Relaxed structures from a DFT study of these cases:
- MoCl5 adsorbed on a full inhibitor layer of (dimethylamino)dimethyl(octyl)silane (bound by SiMe2(nOct)(NMe2) + H* → SiC10H23* + C2H7N; 2.7 per nm²) on amorphous Al2O3 with 7.2 OH per nm²
- the reaction O-[C10H23Si]* + MoCl5 → O-MoCl4* + [C10H23Si]Cl at a full inhibitor layer of (dimethylamino)dimethyl(octyl)silane (bound by SiMe2(nOct)(NMe2) + H* → SiC10H23* + C2H7N; 2.7 per nm²) on amorphous Al2O3 with 7.2 OH per nm²
- the reaction O-H* + MoCl5 → O-MoCl4* + HCl at a full inhibitor layer of (dimethylamino)dimethyl(octyl)silane (bound by SiMe2(nOct)(NMe2) + H* → SiC10H23* + C2H7N; 2.7 per nm²) on amorphous Al2O3 with 7.2 OH per nm²
- MoCl5 adsorbed on a full inhibitor layer of (dimethylamino)dimethyl(octyl)silane (bound by SiMe2(nOct)(NMe2) + H* → SiC10H23* + C2H7N; 2.7 per nm²), less one molecule per cell, on amorphous Al2O3 with 7.2 OH per nm²
- the reaction MoCl5 → MoCl4* + Cl* at a full inhibitor layer of (dimethylamino)dimethyl(octyl)silane (bound by SiMe2(nOct)(NMe2) + H* → SiC10H23* + C2H7N; 2.7 per nm²), less one molecule per cell, on amorphous Al2O3 with 7.2 OH per nm²
- the reaction O-H* + MoCl5 → O-MoCl4* + HCl at a full inhibitor layer of (dimethylamino)dimethyl(octyl)silane (bound by SiMe2(nOct)(NMe2) + H* → SiC10H23* + C2H7N; 2.7 per nm²), less one molecule per cell, on amorphous Al2O3 with 7.2 OH per nm²
- the reaction O-[C10H23Si]* + MoCl5 → O-MoCl4* + [C10H23Si]Cl at a full inhibitor layer of (dimethylamino)dimethyl(octyl)silane (bound by SiMe2(nOct)(NMe2) + H* → SiC10H23* + C2H7N; 2.7 per nm²), less one molecule per cell, on amorphous Al2O3 with 7.2 OH per nm²

They can include metastable forms and reference structures, such as a clean host or a free molecule. Learned potentials proposed many of the starting structures, and made any amorphous part.

A slab (Al36C20Cl5H58MoO61Si2, net moment 1 μB), relaxed in r2SCAN+rVV10 with the first 52 atoms held:
183
Lattice="10.3634 0 0 -0.0736 10.699 0 0 0 32.5" pbc="T T F"
H 0.559 4.656 6
H 9.607 0.713 6.199
H 5.632 10.403 6.731
O 0.467 5.129 6.829
O 9.748 10.666 6.761
H 9.216 6.821 7.071
O 5.081 10.394 7.52
H 5.85 3.325 7.611
H 1.074 0.032 7.696
O 8.667 6.339 7.703
O 9.895 2.857 7.856
O 7.309 9.059 7.923
O 7.394 1.112 8.008
O 5.21 2.731 8.013
O 2.407 3.369 8.13
Al 9.449 4.684 8.081
Al 1.776 5.05 8.104
O 2.843 6.349 8.106
Al 8.641 10.293 8.097
O 1.708 0.529 8.281
Al 1.059 2.227 8.485
Al 5.694 1.061 8.626
O 7.882 4.029 8.639
O 9.609 8.793 8.656
Al 8.473 2.212 8.85
Al 5.698 9.097 8.78
Al 8.071 7.672 8.858
O 3.776 9.044 9.201
Al 3.864 3.176 9.336
O 0.419 4.942 9.326
O 9.387 0.712 9.424
Al 3.141 7.388 9.432
O 4.031 1.361 9.509
O 6.329 7.542 9.528
Al 2.936 10.63 9.5
O 5.972 10.427 9.972
Al 6.879 4.149 10.114
O 0.801 2.328 10.245
O 5.134 4.168 10.174
Al 10.305 8.272 10.16
O 1.593 7.613 10.329
O 9.011 7.104 10.36
O 7.605 2.534 10.503
O 2.728 4.054 10.619
Al 0.226 0.58 10.739
O 4.096 6.629 10.674
Al 0.954 4.024 10.781
O 1.936 10.629 10.955
O 7.274 5.504 11.122
Al 5.875 6.843 11.183
O 9.971 9.604 11.252
Al 4.009 4.947 11.604
Al 5.893 10.119 11.643
Al 8.89 5.934 11.693
O 10.044 4.538 11.945
Al 8.012 1.817 12.088
Al 1.985 7.265 12.08
O 9.739 1.32 12.226
O 6.386 8.457 12.21
O 2.463 5.641 12.55
O 4.386 10.526 12.491
O 6.896 0.545 12.587
O 5.239 5.966 12.611
O 0.258 7.427 12.649
Al 2.544 10.378 12.7
O 4.515 3.566 12.766
Al 10.087 9.126 12.9
O 2.732 8.523 13.064
O 7.629 3.118 13.185
O 2.294 1.415 13.314
O 8.603 5.943 13.492
O 0.865 10.219 13.553
Al 0.388 1.199 13.732
Al 3.484 2.575 13.801
Al 6.008 3.322 13.791
Al 9.666 4.36 13.793
Al 7.08 8.524 13.897
Al 5.308 0.226 14.042
O 8.83 8.621 13.999
Al 2.26 5.345 14.296
Al 5.135 6.138 14.314
O 0.286 2.907 14.368
Al 9.967 7.041 14.435
O 5.052 1.903 14.489
O 0.542 5.506 14.498
H 1.271 3.254 14.649
O 2.583 3.71 14.753
O 3.498 6.534 14.832
O 6.494 7.148 14.794
O 6.607 10.018 14.821
O 6.042 4.712 14.907
Al 2.852 8.284 14.949
O 3.832 10.002 14.885
O 9.396 0.933 14.992
Al 7.627 5.626 15.063
O 1.008 7.995 15.175
O 8.663 4.169 15.329
Al 7.993 0.154 15.682
H 3.787 10.17 15.839
Al 9.235 2.588 15.891
O 8.847 6.734 15.909
H 0.825 8.423 16.032
O 7.563 1.775 16.32
H 9.305 6.341 16.66
O 3.09 8.411 16.68
H 2.692 1.831 17.007
H 2.528 4.79 16.972
H 0.937 5.533 17.139
H 7.098 1.921 17.154
O 8.181 9.911 17.194
O 10.178 2.716 17.305
Cl 0.702 10.122 17.348
H 4.794 6.282 17.438
H 5.818 10.04 17.49
H 4.36 0.245 17.623
C 1.686 4.93 17.655
H 6.124 7.327 17.925
C 4.88 10.125 18.043
C 2.538 2.106 18.056
Si 3.933 8.495 18.058
Si 1.062 3.244 18.218
C 5.105 7.017 18.194
H 3.438 2.629 18.395
H 2.056 5.521 18.497
H 2.44 1.191 18.641
Mo 9.187 9.548 18.6
Cl 9.811 7.407 18.745
H 6.068 4.541 18.896
H 5.119 10.432 19.063
Cl 7.366 1.805 19.498
C 5.105 6.346 19.569
C 2.852 8.553 19.581
H 2.251 9.463 19.601
C 6.147 5.249 19.735
H 7.142 5.705 19.663
H 2.172 7.701 19.66
H 7.144 0.566 19.849
H 9.417 4.88 19.763
H 4.108 5.936 19.764
C 0.553 3.359 20.025
Cl 7.377 9.086 20.042
H 4.768 3.032 20.078
H 10.224 2.544 20.243
H 0.62 5.5 20.243
Cl 10.139 10.677 20.318
C 10.275 4.683 20.421
H 5.279 7.091 20.354
H 3.479 8.559 20.477
H 1.442 3.174 20.643
H 3.709 1.075 20.943
C 4.804 3.534 21.051
H 3.867 4.097 21.136
C 6.003 4.483 21.05
H 6.91 3.902 21.235
H 8.385 6.343 21.402
C 9.795 4.791 21.864
H 5.926 5.195 21.882
H 9.948 6.923 21.929
C 3.722 1.438 21.979
H 2.758 1.936 22.132
H 5.813 1.936 22.072
C 4.848 2.457 22.128
H 9.059 4.004 22.07
C 9.185 6.162 22.131
H 0.272 4.612 22.545
H 9.22 8.898 22.522
H 4.697 10.401 22.747
H 2.939 10.256 22.808
C 3.844 0.254 22.928
H 7.18 10.282 22.892
H 7.053 7.722 22.954
H 4.808 2.912 23.125
H 8.687 0.396 23.519
C 8.616 6.36 23.53
C 8.747 8.922 23.507
C 7.969 10.223 23.647
C 7.871 7.686 23.687
H 7.931 5.535 23.755
H 3.859 0.582 23.971
H 9.562 8.894 24.24
H 9.423 6.301 24.271
H 7.491 10.3 24.627
H 7.398 7.727 24.675

A slab (Al36C20Cl4H57MoO61Si2, net moment 1 μB), relaxed in r2SCAN+rVV10 with the first 52 atoms held:
181
Lattice="10.3634 0 0 -0.0736 10.699 0 0 0 32.5" pbc="T T F"
H 0.559 4.656 6
H 9.607 0.713 6.199
H 5.632 10.403 6.731
O 0.467 5.129 6.829
O 9.748 10.666 6.761
H 9.216 6.821 7.071
O 5.081 10.394 7.52
H 5.85 3.325 7.611
H 1.074 0.032 7.696
O 8.667 6.339 7.703
O 9.895 2.857 7.856
O 7.309 9.059 7.923
O 7.394 1.112 8.008
O 5.21 2.731 8.013
O 2.407 3.369 8.13
Al 9.449 4.684 8.081
Al 1.776 5.05 8.104
O 2.843 6.349 8.106
Al 8.641 10.293 8.097
O 1.708 0.529 8.281
Al 1.059 2.227 8.485
Al 5.694 1.061 8.626
O 7.882 4.029 8.639
O 9.609 8.793 8.656
Al 8.473 2.212 8.85
Al 5.698 9.097 8.78
Al 8.071 7.672 8.858
O 3.776 9.044 9.201
Al 3.864 3.176 9.336
O 0.419 4.942 9.326
O 9.387 0.712 9.424
Al 3.141 7.388 9.432
O 4.031 1.361 9.509
O 6.329 7.542 9.528
Al 2.936 10.63 9.5
O 5.972 10.427 9.972
Al 6.879 4.149 10.114
O 0.801 2.328 10.245
O 5.134 4.168 10.174
Al 10.305 8.272 10.16
O 1.593 7.613 10.329
O 9.011 7.104 10.36
O 7.605 2.534 10.503
O 2.728 4.054 10.619
Al 0.226 0.58 10.739
O 4.096 6.629 10.674
Al 0.954 4.024 10.781
O 1.936 10.629 10.955
O 7.274 5.504 11.122
Al 5.875 6.843 11.183
O 9.971 9.604 11.252
Al 4.009 4.947 11.604
Al 5.9 10.12 11.646
Al 8.885 5.934 11.699
O 10.051 4.552 11.95
Al 8.018 1.814 12.085
Al 1.986 7.274 12.091
O 9.748 1.327 12.209
O 6.391 8.449 12.198
O 4.399 10.515 12.516
O 6.918 0.531 12.587
O 2.464 5.648 12.554
O 5.235 5.963 12.61
O 0.267 7.446 12.682
Al 2.552 10.378 12.696
O 4.523 3.557 12.751
Al 10.086 9.142 12.902
O 2.73 8.531 13.086
O 7.623 3.114 13.173
O 2.311 1.418 13.302
O 8.611 5.953 13.506
O 0.877 10.228 13.544
Al 0.416 1.219 13.698
Al 3.497 2.577 13.796
Al 6.009 3.321 13.778
Al 9.684 4.377 13.804
Al 7.081 8.507 13.881
O 8.827 8.657 14.007
Al 5.319 0.215 14.07
O 0.311 2.925 14.33
Al 2.267 5.357 14.302
Al 5.129 6.138 14.313
O 5.061 1.899 14.488
O 0.55 5.521 14.523
Al 9.967 7.056 14.466
H 1.277 3.263 14.63
O 2.612 3.725 14.744
O 3.495 6.557 14.837
O 6.49 7.142 14.779
O 6.628 9.996 14.821
O 9.422 0.944 14.923
O 6.037 4.706 14.899
O 3.848 9.989 14.933
Al 2.836 8.306 14.978
Al 7.623 5.611 15.078
O 0.988 8.03 15.235
O 8.653 4.137 15.317
Al 8.097 0.062 15.617
Al 9.216 2.552 15.866
O 8.819 6.734 15.9
H 3.791 10.188 15.881
H 0.926 8.089 16.205
O 7.616 1.637 16.358
O 3.003 8.404 16.735
H 9.198 6.599 16.78
H 3.039 1.963 16.892
H 4.733 6.111 17.013
O 8.591 9.778 17.021
H 2.799 4.54 17.076
H 1.173 5.24 17.063
H 7.193 1.74 17.218
O 10.194 2.624 17.247
H 5.844 9.751 17.155
H 6.143 7.049 17.492
H 1.994 0.692 17.568
C 1.883 4.657 17.658
H 4.555 0.012 17.774
C 2.449 1.666 17.767
C 5.142 6.732 17.818
C 5.097 9.822 17.949
Si 4.039 8.268 17.983
Si 1.154 2.982 18.126
H 6.122 4.168 18.054
Cl 10.293 7.609 18.41
H 2.121 5.253 18.542
H 3.141 1.543 18.602
Mo 8.967 9.554 18.722
H 7.29 5.228 18.842
H 5.621 9.99 18.888
C 6.304 4.759 18.965
C 5.258 5.863 19.071
H 5.31 2.155 19.302
H 4.281 5.422 19.291
Cl 7.915 0.754 19.468
H 9.327 4.368 19.594
C 3.191 8.19 19.638
H 2.575 7.297 19.761
H 2.55 9.057 19.79
Cl 0.407 10.376 19.806
C 0.677 3.101 19.937
H 0.43 5.248 19.939
H 5.506 6.475 19.945
Cl 7.525 8.279 19.883
H 4.215 3.326 20.011
H 0.107 2.219 20.239
C 5.175 2.817 20.169
C 6.308 3.837 20.185
C 10.223 4.359 20.228
H 7.262 3.305 20.256
H 3.942 8.192 20.433
H 4.233 0.249 20.476
H 1.589 3.106 20.55
H 6.237 4.448 21.094
H 3.048 1.342 21.161
C 4.026 0.881 21.347
H 8.184 5.869 21.25
C 5.089 1.97 21.432
H 9.724 6.655 21.493
H 6.065 1.508 21.627
C 9.8 4.532 21.683
C 9.08 5.858 21.882
H 9.157 3.698 21.99
H 9.383 8.62 22.247
H 4.882 2.619 22.292
H 0.326 4.491 22.325
H 7.337 10.046 22.399
H 3.105 9.947 22.506
C 3.952 0.014 22.596
H 7.119 7.55 22.751
H 4.83 10.207 22.777
H 8.819 0.202 23.026
C 8.861 8.733 23.202
C 8.088 10.045 23.194
C 8.677 6.175 23.315
H 3.726 0.616 23.479
C 7.965 7.522 23.451
H 8.022 5.378 23.687
H 9.566 6.166 23.958
H 9.642 8.763 23.97
H 7.566 10.204 24.141
H 7.528 7.611 24.452

A slab (Al36C20H58O61Si2), relaxed in r2SCAN+rVV10 with the first 52 atoms held:
177
Lattice="10.3634 0 0 -0.0736 10.699 0 0 0 32.5" pbc="T T F"
H 0.559 4.656 6
H 9.607 0.713 6.199
H 5.632 10.403 6.731
O 0.467 5.129 6.829
O 9.748 10.666 6.761
H 9.216 6.821 7.071
O 5.081 10.394 7.52
H 5.85 3.325 7.611
H 1.074 0.032 7.696
O 8.667 6.339 7.703
O 9.895 2.857 7.856
O 7.309 9.059 7.923
O 7.394 1.112 8.008
O 5.21 2.731 8.013
O 2.407 3.369 8.13
Al 9.449 4.684 8.081
Al 1.776 5.05 8.104
O 2.843 6.349 8.106
Al 8.641 10.293 8.097
O 1.708 0.529 8.281
Al 1.059 2.227 8.485
Al 5.694 1.061 8.626
O 7.882 4.029 8.639
O 9.609 8.793 8.656
Al 8.473 2.212 8.85
Al 5.698 9.097 8.78
Al 8.071 7.672 8.858
O 3.776 9.044 9.201
Al 3.864 3.176 9.336
O 0.419 4.942 9.326
O 9.387 0.712 9.424
Al 3.141 7.388 9.432
O 4.031 1.361 9.509
O 6.329 7.542 9.528
Al 2.936 10.63 9.5
O 5.972 10.427 9.972
Al 6.879 4.149 10.114
O 0.801 2.328 10.245
O 5.134 4.168 10.174
Al 10.305 8.272 10.16
O 1.593 7.613 10.329
O 9.011 7.104 10.36
O 7.605 2.534 10.503
O 2.728 4.054 10.619
Al 0.226 0.58 10.739
O 4.096 6.629 10.674
Al 0.954 4.024 10.781
O 1.936 10.629 10.955
O 7.274 5.504 11.122
Al 5.875 6.843 11.183
O 9.971 9.604 11.252
Al 4.009 4.947 11.604
Al 5.883 10.123 11.643
Al 8.887 5.934 11.701
O 10.051 4.548 11.95
Al 8.015 1.816 12.088
Al 1.992 7.27 12.087
O 9.743 1.325 12.215
O 6.375 8.453 12.193
O 4.385 10.534 12.51
O 6.888 0.552 12.577
O 2.464 5.642 12.553
O 5.241 5.961 12.612
O 0.276 7.435 12.676
Al 2.547 10.389 12.693
O 4.513 3.564 12.773
Al 10.089 9.131 12.896
O 2.741 8.532 13.072
O 7.632 3.121 13.18
O 2.308 1.421 13.331
O 8.614 5.94 13.511
O 0.874 10.224 13.536
Al 0.396 1.204 13.718
Al 3.493 2.583 13.833
Al 6.014 3.335 13.784
Al 9.667 4.373 13.807
Al 7.07 8.515 13.874
Al 5.344 0.23 14.049
O 8.82 8.631 13.972
O 0.293 2.92 14.337
Al 2.265 5.343 14.298
Al 5.138 6.134 14.315
O 5.071 1.909 14.507
O 0.549 5.513 14.528
Al 9.974 7.048 14.463
H 1.236 3.255 14.663
O 2.615 3.728 14.797
O 3.498 6.541 14.834
O 6.49 7.15 14.794
O 6.624 10.001 14.796
O 9.405 0.933 14.946
O 6.05 4.715 14.917
Al 2.878 8.305 14.949
O 3.901 9.958 14.926
Al 7.641 5.645 15.11
O 1.02 8.036 15.207
O 8.646 4.152 15.335
Al 8.036 10.68 15.669
Al 9.177 2.545 15.856
O 8.867 6.756 15.939
H 3.916 10.037 15.895
H 2.048 0.793 16.169
H 0.895 8.161 16.157
O 7.614 1.597 16.369
H 8.583 7.589 16.366
O 3.162 8.406 16.704
O 8.469 9.451 16.816
H 0.746 10.437 16.853
H 6.908 1.865 16.957
C 1.609 0.449 17.115
O 10.166 2.649 17.238
H 4.158 5.526 17.188
H 2.839 3.387 17.399
H 1.173 5.959 17.38
H 6.059 7.324 17.396
H 8.924 9.69 17.625
H 2.314 10.598 17.646
H 6.462 5.66 17.813
Si 0.979 1.92 18.082
C 4.363 6.136 18.076
C 5.848 6.525 18.118
Si 3.067 7.505 18.057
C 1.379 6.683 18.175
H 0.567 7.422 18.166
C 2.422 3.065 18.357
H 8.108 7.932 18.846
H 3.214 2.568 18.925
H 2.127 3.959 18.908
H 4.146 5.472 18.923
H 1.28 6.149 19.125
H 8.362 6.302 19.44
H 4.056 9.343 19.432
H 9.714 0.793 19.527
C 6.306 6.964 19.504
C 3.216 8.651 19.533
C 7.802 7.227 19.627
H 2.306 9.25 19.638
C 0.238 1.411 19.731
H 5.765 7.871 19.789
H 9.722 3.383 19.881
H 6.015 6.199 20.234
H 0.92 0.781 20.315
H 9.966 8.825 20.409
C 10.184 2.641 20.546
H 3.351 8.098 20.466
H 0.716 3.124 20.955
H 3.933 4.058 20.963
H 10.242 7.204 21.019
C 8.168 7.788 20.995
H 6.402 3.74 21.098
C 9.644 8.11 21.179
H 7.581 8.698 21.176
H 8.304 1.903 21.251
H 4.295 2.378 21.354
C 9.21 2.346 21.679
C 4.369 3.405 21.721
H 8.512 4.374 21.795
H 7.858 7.074 21.769
C 5.814 3.78 22.022
H 1.377 9.785 22.029
H 9.635 1.585 22.346
H 5.862 4.823 22.363
C 8.856 3.591 22.482
H 3.75 3.471 22.62
H 1.685 8.16 22.627
C 9.946 8.688 22.556
H 6.527 1.863 22.684
H 9.331 9.582 22.707
C 1.049 9.038 22.757
H 9.769 3.982 22.943
C 6.448 2.882 23.079
H 9.628 7.967 23.319
C 7.811 3.367 23.574
H 1.234 9.44 23.754
H 5.77 2.816 23.937
H 7.669 4.306 24.121
H 8.2 2.646 24.301

A slab (Al36C20Cl5H58MoO61Si2, net moment 1 μB), relaxed in r2SCAN+rVV10 with the first 52 atoms held:
183
Lattice="10.3634 0 0 -0.0736 10.699 0 0 0 32.5" pbc="T T F"
H 0.559 4.656 6
H 9.607 0.713 6.199
H 5.632 10.403 6.731
O 0.467 5.129 6.829
O 9.748 10.666 6.761
H 9.216 6.821 7.071
O 5.081 10.394 7.52
H 5.85 3.325 7.611
H 1.074 0.032 7.696
O 8.667 6.339 7.703
O 9.895 2.857 7.856
O 7.309 9.059 7.923
O 7.394 1.112 8.008
O 5.21 2.731 8.013
O 2.407 3.369 8.13
Al 9.449 4.684 8.081
Al 1.776 5.05 8.104
O 2.843 6.349 8.106
Al 8.641 10.293 8.097
O 1.708 0.529 8.281
Al 1.059 2.227 8.485
Al 5.694 1.061 8.626
O 7.882 4.029 8.639
O 9.609 8.793 8.656
Al 8.473 2.212 8.85
Al 5.698 9.097 8.78
Al 8.071 7.672 8.858
O 3.776 9.044 9.201
Al 3.864 3.176 9.336
O 0.419 4.942 9.326
O 9.387 0.712 9.424
Al 3.141 7.388 9.432
O 4.031 1.361 9.509
O 6.329 7.542 9.528
Al 2.936 10.63 9.5
O 5.972 10.427 9.972
Al 6.879 4.149 10.114
O 0.801 2.328 10.245
O 5.134 4.168 10.174
Al 10.305 8.272 10.16
O 1.593 7.613 10.329
O 9.011 7.104 10.36
O 7.605 2.534 10.503
O 2.728 4.054 10.619
Al 0.226 0.58 10.739
O 4.096 6.629 10.674
Al 0.954 4.024 10.781
O 1.936 10.629 10.955
O 7.274 5.504 11.122
Al 5.875 6.843 11.183
O 9.971 9.604 11.252
Al 4.009 4.947 11.604
Al 5.897 10.111 11.637
Al 8.889 5.938 11.707
O 10.062 4.55 11.967
Al 8.016 1.812 12.084
Al 1.982 7.269 12.088
O 9.749 1.337 12.211
O 6.378 8.431 12.17
O 4.39 10.528 12.469
O 6.902 0.542 12.567
O 2.472 5.65 12.573
O 5.229 5.976 12.624
O 0.26 7.431 12.678
Al 2.559 10.384 12.695
O 4.51 3.577 12.769
Al 10.091 9.133 12.9
O 2.732 8.522 13.072
O 7.626 3.086 13.21
O 2.285 1.444 13.283
O 8.613 5.943 13.516
O 0.887 10.224 13.529
Al 0.421 1.21 13.698
Al 3.471 2.592 13.799
Al 6 3.317 13.797
Al 9.701 4.393 13.823
Al 7.047 8.467 13.85
Al 5.321 0.228 14.025
O 8.799 8.661 13.971
Al 2.269 5.37 14.319
Al 5.119 6.131 14.331
O 0.279 2.906 14.408
O 5.025 1.904 14.477
Al 9.956 7.057 14.483
O 0.554 5.531 14.551
H 1.263 3.262 14.693
O 6.558 9.934 14.732
O 2.582 3.729 14.773
O 6.482 7.128 14.81
O 3.808 10.041 14.844
O 9.433 0.877 14.912
O 6.035 4.703 14.918
O 3.487 6.575 14.892
Al 2.833 8.351 14.961
Al 7.628 5.637 15.121
O 0.976 8.063 15.206
O 8.654 4.155 15.326
Al 8.033 10.572 15.542
Al 8.999 2.471 15.694
H 3.737 10.196 15.802
O 8.85 6.748 15.94
O 7.434 1.53 16.007
H 0.784 8.36 16.106
H 8.584 7.594 16.369
H 1.614 1.497 16.578
H 3.384 1.609 16.565
O 3.042 8.663 16.692
O 8.544 9.375 16.687
H 6.861 1.714 16.762
C 2.517 1.314 17.167
H 2.576 0.249 17.386
O 9.568 2.499 17.421
H 1.438 4.283 17.498
H 3.204 4.409 17.544
H 8.447 9.611 17.616
H 4.738 6.408 17.776
H 1.052 6.543 17.781
C 2.316 4.153 18.133
H 5.98 8.586 18.138
Cl 6.833 3.774 18.19
Si 2.983 8.122 18.23
H 0.544 8.112 18.415
C 1.311 7.33 18.49
H 7.302 6.547 18.565
C 4.495 7.071 18.617
Si 2.513 2.4 18.675
Cl 7.61 0.711 18.959
Mo 8.772 2.825 18.981
H 2.247 4.846 18.969
C 5.712 7.938 18.986
H 4.807 1.848 19.192
H 8.405 8.708 19.199
H 3.854 10.211 19.289
Cl 9.631 4.912 19.356
C 6.938 7.139 19.413
H 4.266 6.413 19.464
H 1.213 6.914 19.497
C 3.026 9.524 19.465
H 2.092 10.09 19.48
Cl 0.793 1.813 19.839
C 3.97 2.177 19.821
H 5.435 8.611 19.801
H 4.46 4.287 19.928
C 8.088 7.982 19.956
H 8.953 7.332 20.11
H 6.641 6.406 20.177
H 3.78 1.35 20.511
H 3.161 9.106 20.468
C 4.37 3.431 20.606
H 5.372 3.283 21.025
H 9.367 10.203 21.008
H 7.022 9.475 21.111
Cl 8.431 2.65 21.277
C 7.818 8.736 21.251
H 2.377 3.809 21.354
C 3.405 3.77 21.735
C 9.071 9.45 21.749
H 1.113 5.941 21.823
H 3.484 5.92 21.757
H 9.901 8.732 21.8
H 7.462 8.034 22.016
H 9.123 6.593 22.313
C 3.746 5.089 22.423
H 3.418 2.953 22.469
H 4.831 5.149 22.565
H 9.367 4.89 22.686
H 0.168 0.909 22.829
C 0.803 6.078 22.866
C 9.658 5.905 22.968
H 8.15 0.134 23.056
H 1.085 7.103 23.138
C 8.908 10.121 23.105
H 1.286 4.074 23.459
C 10.248 0.14 23.551
H 0.647 10.138 23.635
C 1.545 5.095 23.763
C 3.062 5.266 23.78
H 8.626 9.366 23.849
H 9.314 6.079 23.992
H 3.306 6.258 24.178
H 10.121 0.625 24.521
H 3.491 4.54 24.479
H 1.169 5.205 24.786

A slab (Al36C10Cl4H35MoO61Si, net moment 1 μB), relaxed in r2SCAN+rVV10 with the first 52 atoms held:
148
Lattice="10.3634 0 0 -0.0736 10.699 0 0 0 32.5" pbc="T T F"
H 0.559 4.656 6
H 9.607 0.713 6.199
H 5.632 10.403 6.731
O 0.467 5.129 6.829
O 9.748 10.666 6.761
H 9.216 6.821 7.071
O 5.081 10.394 7.52
H 5.85 3.325 7.611
H 1.074 0.032 7.696
O 8.667 6.339 7.703
O 9.895 2.857 7.856
O 7.309 9.059 7.923
O 7.394 1.112 8.008
O 5.21 2.731 8.013
O 2.407 3.369 8.13
Al 9.449 4.684 8.081
Al 1.776 5.05 8.104
O 2.843 6.349 8.106
Al 8.641 10.293 8.097
O 1.708 0.529 8.281
Al 1.059 2.227 8.485
Al 5.694 1.061 8.626
O 7.882 4.029 8.639
O 9.609 8.793 8.656
Al 8.473 2.212 8.85
Al 5.698 9.097 8.78
Al 8.071 7.672 8.858
O 3.776 9.044 9.201
Al 3.864 3.176 9.336
O 0.419 4.942 9.326
O 9.387 0.712 9.424
Al 3.141 7.388 9.432
O 4.031 1.361 9.509
O 6.329 7.542 9.528
Al 2.936 10.63 9.5
O 5.972 10.427 9.972
Al 6.879 4.149 10.114
O 0.801 2.328 10.245
O 5.134 4.168 10.174
Al 10.305 8.272 10.16
O 1.593 7.613 10.329
O 9.011 7.104 10.36
O 7.605 2.534 10.503
O 2.728 4.054 10.619
Al 0.226 0.58 10.739
O 4.096 6.629 10.674
Al 0.954 4.024 10.781
O 1.936 10.629 10.955
O 7.274 5.504 11.122
Al 5.875 6.843 11.183
O 9.971 9.604 11.252
Al 4.009 4.947 11.604
Al 5.878 10.11 11.635
Al 8.892 5.935 11.711
O 10.071 4.557 11.963
Al 8.002 1.803 12.087
Al 1.988 7.277 12.082
O 9.726 1.313 12.197
O 6.369 8.443 12.187
O 4.377 10.551 12.47
O 6.871 0.542 12.575
O 2.473 5.649 12.568
O 5.236 5.973 12.62
O 0.278 7.437 12.681
Al 2.552 10.392 12.694
O 4.487 3.605 12.806
Al 10.094 9.14 12.904
O 2.745 8.527 13.067
O 7.607 3.071 13.217
O 2.278 1.456 13.291
O 8.63 5.938 13.519
O 0.892 10.235 13.526
Al 0.378 1.216 13.701
Al 3.499 2.549 13.786
Al 6.004 3.343 13.815
Al 9.721 4.379 13.834
Al 7.066 8.504 13.868
Al 5.352 0.24 14.016
O 8.816 8.63 13.969
Al 2.268 5.413 14.306
Al 5.144 6.155 14.326
O 0.165 2.869 14.379
O 5.046 1.914 14.484
Al 9.959 7.059 14.477
O 0.569 5.527 14.562
O 2.591 3.722 14.81
O 6.499 7.149 14.806
O 6.586 9.973 14.769
O 3.841 10.054 14.846
O 9.394 0.798 14.909
H 1.658 3.353 14.905
O 6.038 4.726 14.929
O 3.504 6.567 14.872
Al 2.849 8.355 14.947
Al 7.646 5.648 15.13
O 0.999 8.048 15.204
O 8.644 4.173 15.343
Al 9.096 2.481 15.586
Al 8.002 10.613 15.672
H 3.811 10.147 15.815
O 8.866 6.763 15.947
H 0.849 8.238 16.142
O 7.553 1.591 16.195
H 8.589 7.595 16.391
O 3.1 8.602 16.659
O 8.412 9.388 16.818
H 7.013 1.897 16.934
O 9.99 2.496 17.22
H 8.429 9.582 17.759
H 0.325 9.01 18.106
H 2.489 0.499 18.184
H 0.762 7.289 18.152
Si 2.798 8.741 18.254
H 5.781 8.426 18.369
H 4.188 0.13 18.532
Cl 7.366 3.821 18.524
C 1.008 8.278 18.554
H 3.959 6.646 18.734
C 3.082 10.526 18.734
Mo 9.447 2.797 18.836
C 3.946 7.63 19.222
Cl 8.172 0.923 19.416
Cl 10.2 4.882 19.416
H 6.368 6.266 19.372
H 8.151 8.087 19.378
C 5.379 8.16 19.358
H 0.773 8.247 19.62
H 2.901 10.698 19.798
H 5.365 9.089 19.939
C 6.313 7.15 20.014
H 3.528 7.457 20.221
Cl 0.658 1.956 20.268
C 7.723 7.661 20.296
H 8.365 6.809 20.546
H 9.711 9.51 20.869
H 5.864 6.81 20.956
H 7.23 9.576 21.181
C 7.808 8.678 21.428
C 9.239 9.079 21.76
H 9.814 8.178 22.01
H 7.337 8.25 22.322
H 1.082 0.015 22.452
H 8.939 0.319 22.601
C 9.349 10.081 22.901
C 0.429 10.349 23.303
H 0.909 9.436 23.663
H 8.788 9.709 23.766
H 0.572 0.398 24.095

A molecule (C10ClH23Si), relaxed in r2SCAN+rVV10:
35
C10ClH23Si
Si -0.105 -1.467 -2.361
C -0.437 0.328 -2.722
H -0.463 0.922 -1.806
H -1.396 0.45 -3.229
H 0.343 0.739 -3.368
C -0.206 -2.502 -3.903
H -1.194 -2.431 -4.36
H 0.533 -2.172 -4.637
H -0.015 -3.554 -3.681
C -2.717 2.167 1.761
C -1.209 2.019 1.911
C -0.825 0.78 2.711
C 0.678 0.621 2.942
C 1.52 0.563 1.667
C 1.084 -0.524 0.695
C 1.985 -0.624 -0.529
C 1.553 -1.707 -1.525
H -2.982 3.059 1.19
H -3.202 2.239 2.737
H -3.142 1.302 1.246
H -0.751 1.976 0.918
H -0.792 2.908 2.399
H -1.327 0.819 3.684
H -1.221 -0.108 2.206
H 1.033 1.449 3.565
H 0.85 -0.294 3.52
H 2.569 0.403 1.942
H 1.491 1.533 1.157
H 1.06 -1.493 1.21
H 0.055 -0.337 0.374
H 3.013 -0.817 -0.202
H 2.01 0.349 -1.033
H 2.288 -1.775 -2.337
H 1.557 -2.689 -1.04
Cl -1.634 -2.134 -1.107
